Relaxed surfaces of Sc2TaN3 (Pnma)

Miller indices refer to the conventional cell with roughly a = 6.3 Å, b = 4.4 Å, c = 9.5 Å. A slab's termination, or an adsorbate's site, needn't be the most stable one. Unless it was free, the lattice is the bulk crystal's, which may come from another functional.

A (010) slab (24 N, 16 Sc and 8 Ta atoms), relaxed in HSE06+D4 with the first 24 atoms held:
48
Lattice="6.2677 0 0 0 9.4151 0 0 0 21.5475" pbc="T T F"
Sc 5.463 0.795 6.227
N 0.776 2.335 6.165
N 3.91 2.372 6.165
Sc 2.329 3.912 6.227
N 3.961 5.441 6.169
N 0.71 5.451 6.242
Sc 2.342 7.049 6.24
Sc 5.476 7.073 6.24
N 0.827 8.682 6.169
N 3.844 8.671 6.242
Ta 2.314 0.805 6.387
Ta 5.448 3.903 6.387
N 2.337 0.793 8.36
N 5.435 0.761 8.362
Sc 0.747 2.34 8.448
Sc 3.881 2.367 8.448
N 2.301 3.946 8.362
N 5.471 3.915 8.36
Sc 3.9 5.498 8.435
N 2.331 7.055 8.357
N 5.464 7.068 8.357
Sc 0.767 8.624 8.435
Ta 0.768 5.491 8.514
Ta 3.902 8.631 8.514
Ta 2.378 0.772 10.498
Ta 5.512 3.935 10.498
Sc 5.497 0.785 10.586
Sc 2.364 3.922 10.586
Sc 2.392 7.052 10.573
Sc 5.526 7.071 10.573
N 0.805 2.345 10.657
N 3.939 2.362 10.657
N 0.804 5.508 10.656
N 3.963 5.473 10.653
N 0.829 8.65 10.653
N 3.938 8.615 10.656
Ta 0.818 5.511 12.615
Ta 3.952 8.611 12.615
N 2.427 0.743 12.77
N 5.447 0.738 12.822
Sc 0.794 2.342 12.754
Sc 3.928 2.365 12.754
N 2.313 3.97 12.822
N 5.56 3.965 12.77
Sc 3.94 5.501 12.769
N 2.355 7.039 12.835
N 5.488 7.084 12.835
Sc 0.806 8.622 12.769

A (010) slab with O added as an adsorbate (24 N, 1 O, 16 Sc and 8 Ta atoms), relaxed in HSE06+D4 with the first 24 atoms held:
49
Lattice="6.2677 0 0 0 9.4151 0 0 0 21.5475" pbc="T T F"
Sc 5.463 0.795 6.227
N 0.776 2.335 6.165
N 3.91 2.372 6.165
Sc 2.329 3.912 6.227
N 3.961 5.441 6.169
N 0.71 5.451 6.242
Sc 2.342 7.049 6.24
Sc 5.476 7.073 6.24
N 0.827 8.682 6.169
N 3.844 8.671 6.242
Ta 2.314 0.805 6.387
Ta 5.448 3.903 6.387
N 2.337 0.793 8.36
N 5.435 0.761 8.362
Sc 0.747 2.34 8.448
Sc 3.881 2.367 8.448
N 2.301 3.946 8.362
N 5.471 3.915 8.36
Sc 3.9 5.498 8.435
N 2.331 7.055 8.357
N 5.464 7.068 8.357
Sc 0.767 8.624 8.435
Ta 0.768 5.491 8.514
Ta 3.902 8.631 8.514
Ta 2.382 0.752 10.513
Ta 5.499 3.936 10.527
Sc 5.484 0.782 10.615
Sc 2.366 3.917 10.583
Sc 2.39 7.068 10.59
Sc 5.47 7.127 10.592
N 0.799 2.347 10.661
N 3.937 2.365 10.66
N 0.787 5.52 10.673
N 3.958 5.478 10.661
N 3.907 8.641 10.674
N 0.823 8.655 10.662
Ta 0.803 5.518 12.616
N 2.411 0.755 12.723
N 5.463 0.763 12.811
Sc 0.787 2.343 12.769
Sc 3.921 2.35 12.77
N 2.297 3.981 12.817
N 5.545 3.967 12.752
Sc 3.927 5.497 12.795
N 2.319 7.016 12.812
N 5.53 7.034 12.819
Sc 0.806 8.623 12.805
Ta 3.943 8.636 13.106
O 3.884 8.604 14.84
